Relaxed surfaces of CoTa2O2H4F12 (P-1)

Miller indices refer to the conventional cell with roughly a = 7.5 Å, b = 7.4 Å, c = 7.0 Å, alpha = 127.6°, beta = 119.5°, gamma = 85.4°. A slab's termination, or an adsorbate's site, needn't be the most stable one. Unless it was free, the lattice is the bulk crystal's, which may come from another functional.

A (20-1) slab (6 Co, 72 F, 24 H, 12 O and 12 Ta atoms), relaxed in r2SCAN+rVV10:
126
Lattice="9.3378 0 0 -0.9326 14.7891 0 0 0 25.9312" pbc="T T F"
F 0.194 7.36 7.37
F -0.273 14.754 7.369
F 6.152 0.157 7.857
F 5.686 7.551 7.856
F 3.201 6.827 8.319
F 2.734 14.222 8.319
F 4.524 2.091 8.692
F 4.058 9.486 8.692
F 8.437 1.743 8.754
O 6.642 3.969 8.838
F 7.971 9.138 8.754
O 6.176 11.364 8.838
H 7.223 3.189 8.897
H 6.757 10.584 8.897
H 7.172 4.783 8.953
H 6.706 12.177 8.953
Ta 0.316 0.332 9.154
F 1.721 1.619 9.243
F 7.804 6.402 9.214
Ta -0.15 7.727 9.154
F 1.255 9.014 9.243
F 7.337 13.796 9.214
Ta 4.997 0.322 9.321
Co 4.747 4.043 9.336
O 2.803 4.156 9.273
Ta 4.532 7.717 9.321
Co 4.281 11.438 9.336
O 2.336 11.55 9.272
H 2.266 4.958 9.411
H 1.799 12.351 9.41
H 2.26 3.368 9.458
H 1.794 10.762 9.456
F 1.025 6.355 9.777
F 0.559 13.749 9.776
F 5.031 5.923 9.946
F 4.564 13.317 9.946
F 6.379 0.988 10.402
F 5.913 8.382 10.402
F 3.796 0.488 10.793
F 3.33 7.883 10.793
F -0.028 0.712 11.049
F -0.494 8.107 11.049
F 4.91 3.198 11.147
F 4.444 10.592 11.147
F 0.803 3.564 11.386
F 0.337 10.959 11.387
F 7.653 2.896 12.048
F 7.186 10.291 12.048
H 2.538 0.139 12.168
H 2.072 7.534 12.168
F 3.366 5.093 12.263
F 2.9 12.488 12.262
F 8.535 5.447 12.376
F 8.069 12.841 12.377
H 6.971 1.11 12.833
O 1.492 7.12 12.827
H 6.504 8.504 12.834
O 1.026 14.515 12.827
F 2.992 2.496 12.885
F 2.526 9.89 12.885
Co 0 0 12.966
Ta -0.233 3.697 12.965
Ta 4.436 3.697 12.966
F 5.879 4.899 13.046
Co -0.466 7.395 12.966
Ta -0.7 11.092 12.966
Ta 3.969 11.092 12.966
F 5.413 12.294 13.046
O 7.38 0.274 13.104
H 1.901 6.285 13.097
O 6.913 7.669 13.104
H 1.434 13.679 13.098
F 0.336 1.948 13.554
F -0.13 9.342 13.555
F 5.505 2.301 13.669
F 5.039 9.696 13.669
H 6.333 7.255 13.763
H 5.867 14.651 13.763
F 1.219 4.498 13.883
F 0.752 11.893 13.883
F 8.068 3.831 14.545
F 7.602 11.225 14.545
F 3.961 4.197 14.784
F 3.495 11.592 14.784
F 8.899 6.682 14.882
F 8.433 14.077 14.882
F 5.075 6.907 15.138
F 4.609 14.301 15.138
F 2.492 6.407 15.53
F 2.026 13.801 15.529
F 3.841 1.472 15.985
F 3.374 8.866 15.985
F 7.846 1.04 16.155
F 7.38 8.434 16.155
H 6.606 2.438 16.521
H 6.611 4.027 16.475
H 6.139 9.831 16.521
H 6.145 11.421 16.473
Co 4.124 3.351 16.595
Ta 3.874 7.072 16.61
Co 3.658 10.746 16.595
Ta 3.408 14.467 16.61
F 1.068 0.993 16.717
O 6.069 3.239 16.659
F 7.15 5.775 16.688
F 0.601 8.387 16.717
O 5.603 10.633 16.658
F 6.684 13.17 16.688
Ta 8.555 7.063 16.777
Ta 8.089 14.457 16.778
H 1.7 2.612 16.978
H 1.648 4.205 17.034
H 1.233 10.006 16.978
H 1.182 11.6 17.034
O 2.229 3.425 17.093
O 1.763 10.82 17.093
F 4.347 5.303 17.24
F 0.434 5.651 17.177
F 3.881 12.698 17.239
F -0.032 13.046 17.177
F 5.671 0.567 17.613
F 5.204 7.962 17.612
F 2.72 7.238 18.075
F 2.253 14.632 18.075
F 8.678 0.036 18.562
F 8.211 7.43 18.562

A (20-1) slab (10 Co, 120 F, 40 H, 20 O and 20 Ta atoms), relaxed in r2SCAN+rVV10:
210
Lattice="9.3378 0 0 -0.9326 14.7891 0 0 0 33.3616" pbc="T T F"
F 0.22 7.351 7.35
F -0.252 14.747 7.353
F 6.128 0.174 7.845
F 5.66 7.565 7.84
F 3.195 6.814 8.342
F 2.73 14.209 8.342
F 8.441 1.741 8.723
F 4.51 2.097 8.712
F 7.977 9.135 8.716
F 4.043 9.491 8.708
O 6.627 3.97 8.818
O 6.162 11.362 8.826
H 7.207 3.189 8.874
H 7.16 4.782 8.921
H 6.741 10.581 8.883
H 6.695 12.174 8.931
Ta 0.314 0.329 9.131
Ta -0.151 7.722 9.127
F 1.721 1.61 9.241
F 7.798 6.402 9.171
F 1.255 9.004 9.24
F 7.331 13.798 9.178
Ta 4.995 0.328 9.327
O 2.797 4.158 9.27
Ta 4.529 7.723 9.323
O 2.33 11.551 9.266
Co 4.742 4.051 9.36
H 2.262 4.961 9.406
Co 4.275 11.444 9.36
H 1.795 12.354 9.404
H 2.253 3.371 9.456
H 1.786 10.764 9.452
F 1.007 6.348 9.777
F 0.541 13.743 9.777
F 5.044 5.933 9.954
F 4.575 13.326 9.955
F 6.39 0.984 10.392
F 5.927 8.383 10.382
F 3.803 0.496 10.808
F 3.34 7.89 10.806
F 9.287 0.71 11.028
F 8.818 8.105 11.023
F 4.924 3.219 11.167
F 4.452 10.61 11.166
F 0.772 3.529 11.347
F 0.306 10.924 11.347
F 7.612 2.916 12.027
F 7.143 10.316 12.021
H 2.53 0.186 12.192
F 3.372 5.069 12.224
H 2.06 7.581 12.19
F 2.899 12.459 12.221
F 8.5 5.432 12.336
F 8.034 12.829 12.337
F 2.959 2.471 12.847
O 1.473 7.123 12.813
O 1.012 14.517 12.816
Ta 9.081 3.677 12.929
Co 8.843 7.374 12.913
F 2.492 9.862 12.852
Ta 8.612 11.072 12.927
Co 8.383 14.769 12.918
Ta 4.394 3.671 12.991
H 1.864 6.258 13.006
Ta 3.926 11.065 12.991
H 1.402 13.651 13.006
O 7.351 0.155 13.137
H 6.813 0.962 13.111
O 6.877 7.549 13.126
H 6.343 8.358 13.109
F 5.826 4.906 13.158
F 5.355 12.304 13.15
F 0.281 1.925 13.538
H 6.323 6.824 13.452
F -0.191 9.319 13.534
H 5.862 14.216 13.453
F 5.494 2.255 13.609
F 5.031 9.653 13.61
F 1.207 4.519 13.791
F 0.738 11.912 13.792
F 8.079 3.857 14.527
F 7.608 11.251 14.524
F 3.861 4.127 14.779
F 3.396 11.524 14.779
F -0.413 6.676 14.867
F -0.873 14.071 14.873
F 4.76 6.871 15.104
F 4.299 14.265 15.111
F 2.264 6.27 15.782
F 1.802 13.665 15.788
F 7.779 1.087 16.044
F 7.305 8.48 16.034
F 3.662 1.427 16.063
F 3.193 8.823 16.059
H 6.48 3.977 16.249
H 6.014 11.371 16.248
H 6.002 9.807 16.449
H 6.469 2.413 16.452
O 5.929 3.218 16.5
F 6.97 5.818 16.486
O 5.462 10.613 16.5
F 6.512 13.212 16.493
Co 3.958 3.364 16.681
Ta 3.723 7.061 16.678
Ta 8.39 7.061 16.677
Co 3.492 10.758 16.681
Ta 3.261 14.455 16.684
Ta 7.931 14.455 16.684
F 0.946 0.909 16.876
O 1.988 3.509 16.861
H 1.447 4.314 16.909
F 0.472 8.304 16.869
O 1.522 10.903 16.861
H 0.982 11.709 16.912
H 1.436 2.75 17.113
H 0.97 10.145 17.113
F 4.254 5.3 17.298
F 0.137 5.64 17.317
F 3.791 12.693 17.302
F -0.321 13.037 17.328
F 5.652 0.457 17.579
F 5.182 7.852 17.573
F 2.685 7.251 18.251
F 2.224 14.645 18.257
F 8.329 0.051 18.495
F 7.856 7.445 18.488
F 4.055 2.6 18.582
F 3.588 9.992 18.582
F -0.163 2.871 18.835
F -0.624 10.265 18.838
F 6.709 2.208 19.571
F 6.246 9.604 19.569
F 2.422 4.472 19.753
F 7.635 4.802 19.824
F 1.953 11.863 19.752
F 7.175 12.198 19.827
H 1.122 7.3 19.909
H 0.66 14.693 19.91
F 2.09 1.821 20.204
O 0.566 6.572 20.225
F 1.629 9.212 20.211
O 0.106 13.967 20.235
H 1.103 5.765 20.251
H 0.641 13.158 20.253
H 6.052 0.469 20.356
Ta 8.173 3.05 20.433
Ta 3.522 3.056 20.37
Co 7.939 6.747 20.444
H 5.582 7.865 20.355
Ta 7.709 10.444 20.434
Ta 3.058 10.451 20.371
Co 7.478 14.142 20.449
F 4.957 4.256 20.515
O 5.972 6.999 20.545
F 4.492 11.654 20.509
O 5.511 14.393 20.549
F 8.755 1.295 21.025
F 8.287 8.687 21.024
F 4.545 1.658 21.138
F 4.085 9.057 21.14
H 5.386 6.541 21.169
H 4.923 13.935 21.172
F 0.304 3.811 21.335
F -0.159 11.2 21.34
F 7.144 3.198 22.015
F 6.678 10.592 22.015
F 2.992 3.508 22.195
F 2.531 10.907 22.196
F 7.967 6.017 22.334
F 7.503 13.411 22.339
F 4.113 6.231 22.554
F 3.644 13.626 22.556
F 1.526 5.743 22.97
F 1.057 13.133 22.979
F 2.872 0.794 23.408
F 2.409 8.19 23.407
F 6.91 0.379 23.584
F 6.443 7.773 23.584
H 5.663 3.356 23.905
H 5.198 10.752 23.91
H 5.654 1.766 23.955
Co 3.174 2.676 24.001
Ta 2.921 6.399 24.035
H 5.189 9.162 23.958
Co 2.709 10.072 24.002
Ta 2.454 13.793 24.038
O 5.119 2.569 24.092
F 6.196 5.117 24.12
O 4.654 9.965 24.095
F 5.728 12.512 24.122
F 0.118 0.325 24.191
Ta 7.602 6.398 24.231
F -0.347 7.719 24.184
Ta 7.135 13.794 24.235
H 0.756 1.945 24.441
H 0.289 9.342 24.431
O 1.289 2.758 24.544
H 0.709 3.538 24.488
O 0.822 10.154 24.536
H 0.243 10.935 24.479
F 3.407 4.63 24.649
F 8.813 4.986 24.638
F 8.344 12.382 24.645
F 2.941 12.025 24.654
F 4.254 7.307 25.019
F 3.789 14.703 25.02
F 1.788 6.553 25.516
F 1.324 13.951 25.522
F 7.236 6.769 26.009
F 6.764 14.165 26.011

A (02-1) slab (8 Co, 96 F, 32 H, 16 O and 16 Ta atoms), relaxed in r2SCAN+rVV10:
168
Lattice="9.3378 0 0 -1.9103 14.9207 0 0 0 29.3391" pbc="T T F"
F 7.579 6.584 7.259
F 6.625 14.044 7.259
F 2.233 6.225 7.901
F 4.839 6.829 7.928
F 1.278 13.684 7.901
F 3.883 14.289 7.928
F 1.023 0.856 8.319
F 0.069 8.316 8.319
F 3.989 1.25 8.522
F 3.034 8.71 8.522
H 1.603 2.358 8.694
H 0.648 9.818 8.693
F 7.759 1.219 8.872
F 6.805 8.68 8.872
O 2.046 3.175 9.012
Ta 8 7.167 8.961
O 1.091 10.635 9.012
Ta 7.044 14.628 8.961
H 6.537 2.464 9.181
Ta 3.433 6.894 9.154
H 5.582 9.923 9.181
Ta 2.478 14.354 9.154
Co 3.97 3.086 9.329
F -0.158 5.743 9.278
Co 3.015 10.547 9.329
F -1.113 13.204 9.279
O 5.921 3.201 9.371
O 4.966 10.661 9.372
H 1.514 3.544 9.74
H 0.559 11.004 9.739
F 3.883 5.117 9.762
F 2.928 12.577 9.762
F 6.673 6.201 9.893
F 5.718 13.661 9.893
H 6.305 3.714 10.102
H 5.35 11.173 10.104
F 5.483 0.293 10.475
F 2.041 7.016 10.454
F 4.528 7.754 10.475
F 1.086 14.476 10.454
F 0.147 0.456 10.739
F -0.807 7.916 10.739
F 3.664 2.839 11.291
F 2.709 10.299 11.291
F 7.825 2.953 11.45
F 6.87 10.414 11.45
F 0.983 3.818 11.521
F 0.028 11.279 11.521
H 6.769 0.094 11.783
H 5.814 7.553 11.781
F 5.647 4.473 11.913
F 4.692 11.932 11.913
F 8.333 5.504 12.168
H 1.523 7.053 12.186
F 7.379 12.965 12.168
H 0.568 14.514 12.186
O 7.295 0.108 12.6
F 3.231 5.268 12.585
O 6.34 7.569 12.599
F 2.276 12.728 12.585
Co 9.279 0.037 12.706
Co 8.324 7.497 12.706
Ta -0.446 3.768 12.783
Ta -1.401 11.229 12.783
Ta 4.248 3.718 12.944
O 0.959 7.352 12.919
Ta 3.293 11.177 12.944
O 0.004 14.813 12.919
H 6.755 0.516 13.295
F 0.047 1.987 13.348
F 5.309 2.184 13.285
H 5.8 7.979 13.292
F -0.909 9.448 13.348
F 4.355 9.643 13.285
H 1.485 7.393 13.732
H 0.53 14.854 13.732
F 2.769 2.901 13.763
F 1.814 10.36 13.763
F 7.477 3.757 14.038
F 6.522 11.218 14.038
F 0.662 4.53 14.12
F -0.292 11.99 14.12
F 4.784 4.501 14.619
F 3.829 11.96 14.62
F 8.023 7.021 14.72
F 7.068 14.481 14.72
F 2.806 6.992 15.219
F 1.852 14.452 15.219
F 6.285 0.304 15.301
F 5.329 7.764 15.302
F 1.656 1.16 15.576
H 1.984 4.128 15.607
F 0.7 8.621 15.577
H 1.029 11.589 15.607
F 4.378 2.074 15.991
H 7.007 3.545 16.045
F 3.423 9.534 15.991
H 6.052 11.002 16.047
F 8.453 1.877 16.054
F 7.497 9.338 16.054
Ta 0.177 0.343 16.395
O 2.51 4.169 16.42
Ta -0.779 7.804 16.395
O 1.555 11.629 16.42
Ta 4.87 0.293 16.556
Co 4.483 4.024 16.633
Ta 3.915 7.753 16.556
Co 3.528 11.484 16.633
O 6.467 3.953 16.739
O 5.512 11.413 16.74
F 0.238 6.254 16.754
F -0.717 13.714 16.754
H 1.946 4.468 17.153
F 4.473 6.017 17.171
H 0.991 11.929 17.153
F 3.519 13.477 17.171
F 7.16 7.049 17.426
F 6.205 14.509 17.426
H 6.993 3.967 17.556
H 6.038 11.428 17.558
F 3.442 0.243 17.818
F 2.486 7.703 17.818
F 5.938 1.107 17.889
F 4.982 8.568 17.89
F 0.761 1.222 18.048
F -0.195 8.682 18.048
F 4.278 3.605 18.6
F 3.321 11.066 18.6
F 8.279 3.768 18.864
F 1.428 4.506 18.885
F 7.324 11.228 18.864
F 0.473 11.966 18.885
H 7.457 0.347 19.237
H 6.502 7.809 19.235
F 6.134 5.321 19.447
F 5.179 12.781 19.446
H 2.911 0.517 19.6
F -0.414 6.404 19.577
H 1.955 7.978 19.6
F -1.369 13.864 19.577
O 7.841 0.86 19.968
Co 0.454 0.975 20.01
O 6.886 8.32 19.967
Co -0.501 8.435 20.01
F 3.627 5.778 20.06
F 2.672 13.239 20.061
H 7.225 1.597 20.158
Ta 0.036 4.628 20.185
H 6.27 9.058 20.158
Ta -0.919 12.088 20.185
O 2.379 0.886 20.327
O 1.424 8.347 20.327
Ta 4.808 4.354 20.378
Ta 3.852 11.814 20.378
F 6.003 2.842 20.468
F 5.047 10.302 20.467
H 2.821 1.703 20.646
H 1.866 9.163 20.646
F 0.436 2.811 20.817
F -0.52 10.271 20.818
F 3.401 3.205 21.02
F 2.446 10.666 21.02
F 7.969 4.692 21.411
F 1.236 5.297 21.438
F 7.013 12.153 21.411
F 0.281 12.757 21.439
F 5.227 4.938 22.08
F 4.272 12.398 22.08

A (001) slab (6 Co, 72 F, 24 H, 12 O and 12 Ta atoms), relaxed in r2SCAN+rVV10:
126
Lattice="10.1235 0 0 0.1652 10.9736 0 0 0 29.0909" pbc="T T F"
H 4.902 4.133 7.894
H 10.047 9.62 7.892
H 0.365 0.065 8.073
H 5.509 5.552 8.075
O 4.684 5.043 8.161
O 9.828 10.53 8.159
F 5.494 2.455 8.252
F 0.514 7.941 8.251
F 0.612 3.363 8.43
F 5.755 8.85 8.433
F 1.754 1.013 8.738
F 6.898 6.501 8.74
F 7.814 3.246 9.224
F 2.835 8.731 9.223
F 7.255 0.595 9.382
F 2.276 6.081 9.382
F 3.003 3.3 9.626
F 8.147 8.787 9.626
Ta 6.387 2.245 9.926
Ta 1.283 2.445 9.905
Ta 1.408 7.732 9.925
Ta 6.427 7.932 9.907
Co 3.945 5.073 10.054
Co 9.089 10.56 10.052
F 9.776 1.456 10.222
F 4.797 6.943 10.224
F 5.574 3.9 10.542
F 0.595 9.386 10.54
F 4.921 1.232 10.55
F 10.065 6.719 10.551
F 0.707 3.841 11.047
F 5.851 9.328 11.05
F 2.123 1.525 11.352
F 7.268 7.012 11.354
F 7.279 2.085 11.577
F 2.299 7.573 11.577
O 3.401 5.02 11.955
O 8.548 10.505 11.954
H 3.35 0.308 12.077
H 8.493 5.794 12.077
H 9.432 4.531 12.154
H 4.456 10.019 12.154
H 7.782 0.159 12.389
H 2.803 5.654 12.386
H 3.399 4.201 12.475
H 8.559 9.686 12.474
O 8.774 5.053 12.639
O 3.796 10.54 12.64
F 9.775 2.229 12.923
F 4.793 7.713 12.925
F 4.841 2.768 12.961
F 9.982 8.259 12.961
F 6.348 0.621 13.645
F 1.365 6.111 13.644
F 2.051 3.102 13.764
F 7.192 8.587 13.767
F 1.406 0.462 14.027
F 6.548 5.947 14.028
F 7.287 3.121 14.143
F 2.305 8.61 14.142
Ta 5.669 2.148 14.545
Ta 0.607 2.15 14.544
Co 8.239 4.892 14.545
Ta 0.687 7.637 14.546
Ta 5.749 7.635 14.547
Co 3.26 10.379 14.545
F 4.05 1.175 14.948
F 9.192 6.664 14.948
F 9.931 3.838 15.063
F 4.95 9.322 15.064
F 9.286 1.198 15.324
F 4.305 6.682 15.327
F 4.99 3.674 15.446
F 10.131 9.164 15.446
F 6.497 1.526 16.129
F 1.515 7.016 16.13
F 1.562 2.072 16.166
F 6.704 7.556 16.168
O 7.705 4.732 16.451
O 2.724 10.218 16.451
H 7.919 0.099 16.617
H 2.956 5.584 16.616
H 3.552 4.131 16.705
H 8.697 9.626 16.702
H 7.046 5.254 16.937
H 2.065 10.739 16.937
H 7.986 3.991 17.014
H 3.006 9.477 17.014
O 2.955 4.765 17.136
O 8.096 10.253 17.136
F 4.056 2.212 17.514
F 9.199 7.7 17.514
F 9.211 2.773 17.737
F 4.232 8.26 17.739
F 0.504 0.457 18.041
F 5.648 5.943 18.044
F 6.414 3.066 18.54
F 0.782 5.885 18.549
F 1.434 8.553 18.541
F 5.761 0.398 18.551
F 1.558 2.842 18.867
F 6.703 8.328 18.869
Co 2.41 4.712 19.037
Co 7.555 10.199 19.039
Ta 10.052 1.853 19.184
Ta 4.948 2.053 19.165
Ta 5.072 7.34 19.186
Ta 10.092 7.54 19.165
F 8.332 0.998 19.465
F 3.352 6.485 19.465
F 4.079 3.704 19.709
F 9.223 9.19 19.709
F 3.52 1.053 19.868
F 8.664 6.539 19.867
F 9.581 3.284 20.351
F 4.601 8.771 20.353
F 0.6 0.935 20.658
F 5.743 6.422 20.661
F 5.841 1.844 20.84
F 0.861 7.33 20.839
O 1.671 4.741 20.93
O 6.815 10.228 20.932
H 0.846 4.232 21.016
H 5.99 9.719 21.018
H 6.432 0.165 21.199
H 1.453 5.652 21.197

A (11-2) slab (8 Co, 96 F, 32 H, 16 O and 16 Ta atoms), relaxed in r2SCAN+rVV10:
168
Lattice="10.1235 0 0 1.4763 14.6489 0 0 0 28.7459" pbc="T T F"
F 8.736 5.726 7.409
F 8.817 13.207 7.36
F 2.07 13.769 7.402
F 3.424 5.392 7.631
H 2.209 3.427 7.675
O 1.843 2.541 7.775
H 2.591 1.97 7.984
F 1.831 7.654 7.96
F 7.444 7.972 8.106
F 3.981 11.848 8.298
F 4.404 14.598 8.277
F 5.841 0.485 8.486
F 6.223 5.503 8.502
H 1.075 9.266 8.554
H 0.587 2.517 8.782
Ta 7.84 6.294 8.949
H 6.684 9.298 8.919
F 6.625 12.518 8.877
Ta 3.072 13.439 8.913
F 4.215 7.671 9.014
Ta 2.759 6.395 9.052
Ta 8.225 13.614 9.076
F 1.304 5.212 9.152
H 5.209 8.896 9.228
O 5.865 9.622 9.339
O 10.72 9.661 9.299
H 10.81 10.626 9.308
O 9.894 2.515 9.364
F 9.857 14.608 9.44
H 9.585 3.431 9.477
F 9.525 7.196 9.51
F 1.723 12.261 9.547
F 9.067 12.043 9.747
F 8.518 4.785 9.897
Co 5.292 11.343 9.938
F 0.923 0.132 10.097
F 3.717 5.525 10.416
F 4.323 13.045 10.433
F 1.967 7.455 10.548
F 7.121 7.022 10.563
Co 9.381 1.23 10.736
F 2.506 2.865 10.803
Co 10.335 8.457 10.829
F 3.636 10.494 10.93
F 7.677 14.042 10.878
F 7.77 2.423 11.157
F 8.623 9.605 11.249
F 6.687 11.555 11.417
F 6.093 4.514 11.475
F 1.198 4.915 11.947
H 5.142 6.235 11.964
F 1.162 9.883 12.063
O 8.93 0.012 12.248
F 0.258 2.365 12.174
H 10.156 6.277 12.192
F 2.13 12.363 12.19
H 10.192 13.718 12.189
O 9.901 7.208 12.325
H 6.536 14.06 12.257
Ta 1.926 3.263 12.539
F 9.173 11.986 12.48
F 5.628 2.165 12.735
Ta 7.053 3.405 12.659
F 8.474 4.655 12.729
H 4.525 7.469 12.748
Ta 7.872 10.626 12.693
Ta 2.786 10.689 12.696
O 4.939 6.597 12.842
F 6.447 9.411 12.835
H 9.093 7.215 12.857
H 4.024 0.358 12.979
F 3.603 4.136 12.958
O 5.86 14.104 12.957
H 8.51 0.351 13.056
F 3.446 8.944 13.063
F 2.689 1.637 13.159
F 4.486 11.468 13.173
F 8.064 2.304 13.821
F 8.894 9.695 13.926
F 6.238 4.358 14.148
F 7.106 11.725 14.084
F 1.312 3.712 14.285
Co 4.472 5.377 14.332
F 7.711 7.283 14.305
F 2.169 10.945 14.441
Co 5.408 12.85 14.414
F 8.569 14.516 14.461
F 3.642 13.869 14.598
F 2.775 6.502 14.662
F 0.986 8.533 14.82
F 0.34 1.275 14.925
F 5.716 1.941 15.586
F 5.395 6.759 15.573
H 10.018 3.227 15.69
F 6.435 9.283 15.683
H 4.38 3.22 15.766
O 4.021 4.123 15.789
F 6.278 14.091 15.788
F 3.434 8.816 15.911
H 10.911 11.012 15.889
O 4.942 11.63 15.904
F 2.777 1.413 16.011
Ta 7.095 7.538 16.049
H 5.356 10.758 15.998
F 1.407 13.572 16.017
Ta 1.352 0.174 16.087
Ta 2.009 7.601 16.053
Ta 6.478 0.315 16.207
F 0.708 6.241 16.266
O 10.103 11.019 16.421
O 9.598 3.566 16.498
H 3.345 4.167 16.489
F 8.147 1.213 16.572
H 9.812 4.509 16.557
F 7.751 5.864 16.556
H 9.848 11.95 16.554
F 8.719 8.344 16.683
H 4.739 11.992 16.782
F 8.683 13.312 16.799
F 3.194 6.672 17.329
F 3.788 13.713 17.271
F 1.258 8.622 17.497
F 0.635 1.155 17.589
F 6.245 7.733 17.816
F 5.899 0.713 17.943
F 2.204 4.185 17.868
Co 9.67 9.77 17.917
Co 9.147 2.348 18.01
F 7.914 10.772 18.198
F 2.76 11.206 18.183
F 5.558 5.182 18.313
F 6.164 12.702 18.33
F 7.481 3.447 18.649
Co 4.589 6.884 18.808
F 1.363 13.442 18.849
F 0.814 6.184 18.999
F 8.157 5.967 19.199
F 10.479 11.031 19.236
H 8.943 0.148 19.269
F 10.147 3.619 19.306
O 8.634 1.063 19.381
H 9.194 7.601 19.438
O 4.016 8.605 19.407
O 9.285 8.566 19.446
H 4.671 9.331 19.518
F 8.577 13.015 19.594
Ta 1.656 4.613 19.67
F 5.666 10.556 19.732
Ta 7.122 11.833 19.693
Ta 6.809 4.788 19.833
H 3.197 8.929 19.827
Ta 2.041 11.933 19.797
F 3.256 5.71 19.869
H 7.818 1.061 19.964
H 8.806 8.961 20.192
F 3.658 12.724 20.244
F 2.564 3.093 20.259
F 5.899 6.379 20.448
F 5.477 3.629 20.469
F 2.437 10.255 20.64
H 5.813 1.608 20.762
F 8.05 10.573 20.786
O 6.562 1.037 20.971
H 6.195 0.151 21.071
F 6.457 12.835 21.115
F 7.811 4.458 21.344
F 11.268 12.501 21.337
F 1.064 5.02 21.386
